Crystal record: Ta15Ru (Pm-3m)

The starting structure is a guess, made by putting other elements into another crystal's structure, and relaxing or resizing it with learned potentials.

How was it computed?
VASP relaxed the cell in r2SCAN, with PBE PAW potentials (Ru_pv, Ta_pv), a 450 eV cutoff, Gaussian smearing of 0.1 eV. A copy was also relaxed with PBEsol (VASP) and the machine-learned potential PET-OMAD-S.

Computing times, on virtual CPUs of a shared Intel Xeon server
Method | k-points | One run
r2SCAN (VASP) | 5×5×5 | not given
r2SCAN (GPAW) | 5×5×5 | 18 min on 8 CPUs
PBEsol (VASP) | 5×5×5 | not given
SCAN+rVV10 (VASP) | 5×5×5 | not given
LAK (VASP) | 5×5×5 | not given
PET-OMAD-S | n/a | under 1 s on 1 CPU
PBEsol+DMFT (w2dynamics) | 6×6×6 | not given
One run is the wall time to compute the 16-atom cell from scratch, at fixed geometry with those k-points, plus any analysis of its bands, orbitals and charges, which differs between methods. DMFT's k-points and times are for primitive cells, which can have fewer atoms, and one run covers its bands and all the iterations of its loop.

The density of states is a broadened average over interpolated bands, and can be 20% or more from the value at the Fermi level itself. The k-mesh alone can make changes of about 3% in the density of states, so its trend here is hardly resolved.

Where are the atoms?
data_Ta15Ru
_symmetry_space_group_name_H-M 'Pm-3m'
_symmetry_Int_Tables_number 221
_cell_length_a 6.575
_cell_length_b 6.575
_cell_length_c 6.575
_cell_angle_alpha 90
_cell_angle_beta 90
_cell_angle_gamma 90
loop_
_atom_site_label
_atom_site_fract_x
_atom_site_fract_y
_atom_site_fract_z
Ru1 0.5 0.5 0.5
Ta1 0 0 0
Ta2 0 0.5 0.5
Ta3 0 0 0.5
Ta4 0.2541 0.2541 0.2541

What is known of its stability?
At 0 K, PET-OMAD-S finds no imaginary vibration at the zone centre.

What does the calculation predict?
Property | r2SCAN | PBEsol | PET-OMAD-S
Formation energy (eV/atom) | −0.068 | −0.058 | −0.066
Volume per atom (Å³) | 17.76 | 17.36 | 17.35
Bulk modulus (GPa) | n/a | n/a | 185
Density of states within 0.4 eV of E_F (states/eV per atom) | 1.13 | 1.15 | n/a

It has no band gap in r2SCAN, and the states at the Fermi level are mainly Ta d. Dynamical mean-field theory (PBEsol+DMFT in w2dynamics; U = 4.7 eV and J = 0.62 eV on Ru d) describes the paramagnet at 600 K. Such results depend on U and J. The paramagnet is a Fermi liquid. It has a mass enhancement of 1.0 and no large unscreened d moment.